Relaxed structures from a DFT study of the aqueous equilibrium [Ni(H2O)6]²⁺ + N2H4 ⇌ [Ni(N2H4)(H2O)5]²⁺ + H2O; ligand, in any protonation state: hydrazine

They can include metastable forms and fragments. Learned potentials proposed many of the starting structures.

A dissolved species (14 H, 2 N, 1 Ni and 5 O atoms, charge +2, triplet), relaxed in B3LYP-D4 in a continuum of water:
22
pbc="F F F"
Ni -0.136 0.323 -0.361
N 1.227 -0.995 0.52
N 0.568 -1.836 1.485
H 1.564 -1.599 -0.235
H 2.057 -0.541 0.92
H -1.048 -1.751 0.606
H 1.198 -2.584 1.789
O -0.605 1.247 1.47
O 0.197 -0.432 -2.296
O -1.547 1.606 -1.246
O -1.548 -1.197 -0.053
O 1.351 1.751 -0.733
H 0.368 -1.262 2.308
H -1.134 0.698 2.071
H 0.167 1.524 1.99
H 1.122 -0.379 -2.589
H -0.053 -1.364 -2.399
H -2.225 1.928 -0.63
H -2.036 1.202 -1.981
H -2.367 -0.92 0.388
H 0.989 2.591 -1.061
H 1.892 1.991 0.038

A dissolved species (14 H, 2 N, 1 Ni and 5 O atoms, charge +2, triplet), relaxed in B3LYP-D4 in a continuum of water:
22
pbc="F F F"
Ni -0.065 0.494 0.092
N 0.85 -1.107 -0.892
N 0.622 -2.338 -0.18
H 1.856 -0.918 -0.863
H 0.599 -1.193 -1.884
H 1.207 -3.083 -0.569
H -0.351 -2.61 -0.341
O -0.302 1.596 -1.674
O -0.97 2.084 1.128
O 1.762 1.493 0.397
O 0.294 -0.598 1.847
O -1.994 -0.315 -0.122
H -0.998 2.27 -1.607
H -0.524 1.079 -2.466
H -0.422 2.455 1.838
H -1.815 1.852 1.548
H 2.408 0.985 0.913
H 2.221 1.734 -0.424
H 0.478 -1.49 1.446
H -0.477 -0.714 2.426
H -2.22 -0.575 -1.031
H -2.161 -1.105 0.418

A dissolved species (14 H, 2 N, 1 Ni and 5 O atoms, charge +2, triplet), relaxed in B3LYP-D4 in a continuum of water:
22
pbc="F F F"
Ni -0.337 0.162 -0.223
N 1.409 -0.955 0.033
N 1.804 -0.937 1.416
H 1.172 -1.922 -0.208
H 2.182 -0.682 -0.585
H 0.066 -0.779 2.016
H 2.567 -1.601 1.575
O 0.635 1.86 0.546
O -1.421 -1.472 -0.985
O 0.154 0.698 -2.189
O -0.807 -0.381 1.752
O -2.101 1.285 -0.449
H -2.283 1.903 0.278
H -1.466 -1.089 1.829
H -0.331 1.482 -2.496
H 0.215 2.231 1.34
H -1.378 -2.275 -0.44
H 1.091 0.896 -2.352
H -1.132 -1.748 -1.871
H -2.895 0.731 -0.52
H 0.686 2.597 -0.084
H 2.17 -0.004 1.618

A dissolved species (14 H, 2 N, 1 Ni and 5 O atoms, charge +2, triplet), relaxed in B3LYP-D4 in a continuum of water:
22
pbc="F F F"
Ni -0.304 0.326 0.22
N 1.326 -0.967 0.03
N 1.397 -1.495 -1.308
H 1.364 -1.713 0.734
H 2.159 -0.389 0.176
H 0.648 -2.186 -1.406
H 2.281 -1.992 -1.445
O -0.5 -0.06 2.27
O -1.698 -1.18 -0.234
O 0.912 1.978 0.689
O -0.077 0.692 -1.837
O -1.936 1.643 0.388
H -0.407 -0.992 2.528
H -1.362 0.217 2.621
H -1.74 -1.407 -1.178
H -1.55 -2.024 0.223
H 1.323 1.918 1.567
H 1.647 2.125 0.072
H 0.6 -0.008 -2.048
H 0.335 1.544 -2.049
H -2.696 1.407 -0.169
H -1.723 2.562 0.158

A dissolved species with 12 outer waters (38 H, 2 N, 1 Ni and 17 O atoms, charge +2, triplet), relaxed in B3LYP-D4 in a continuum of water:
58
pbc="F F F"
Ni 0.035 0.09 -0.247
N 2.003 -0.671 -0.338
N 2.861 -0.391 0.779
H 1.94 -1.687 -0.437
H 2.416 -0.319 -1.207
H 0.351 -1.107 2.125
H 3.841 -0.503 0.507
O 0.799 1.915 0.45
O -0.699 -1.751 -0.969
O 0.353 0.769 -2.236
O -0.356 -0.517 1.757
O -1.936 0.864 -0.297
H -2.138 1.553 0.385
H -1.18 -1.054 1.851
H -0.393 1.331 -2.55
H 0.569 2.047 1.396
H -0.453 -2.494 -0.358
H 1.17 1.339 -2.304
H -0.293 -1.943 -1.849
H -2.602 0.137 -0.211
H 0.364 2.665 -0.019
H 2.724 0.589 1.035
O 0.299 -6.251 0.233
H 0.152 -6.872 0.964
H 1.201 -6.443 -0.069
O 1.68 -2.166 2.449
H 2.003 -2.235 3.359
H 2.29 -1.529 1.965
O -0.147 -3.623 0.905
H 0.585 -3.285 1.464
H 0.055 -4.566 0.695
O -0.288 1.898 2.992
H 0.06 1.961 3.894
H -0.363 0.938 2.776
O 2.583 2.236 -2.318
H 2.947 2.368 -3.206
H 2.389 3.147 -1.978
O -3.407 -1.415 -0.374
H -3.279 -1.787 0.525
H -2.577 -1.689 -0.822
O -2.339 -2.406 1.986
H -2.623 -2.715 2.859
H -1.643 -3.036 1.678
O 0.437 -1.705 -3.447
H 1.347 -2.033 -3.499
H 0.519 -0.758 -3.186
O -0.68 4.016 -0.659
H -1.118 3.588 -1.427
H -1.289 3.854 0.095
O -2.229 2.969 1.42
H -1.629 2.701 2.155
H -3.066 3.234 1.83
O -1.854 2.342 -2.562
H -2.572 2.386 -3.212
H -2.172 1.78 -1.816
O 1.917 4.713 -1.349
H 2.432 4.955 -0.565
H 1.002 4.565 -1.018
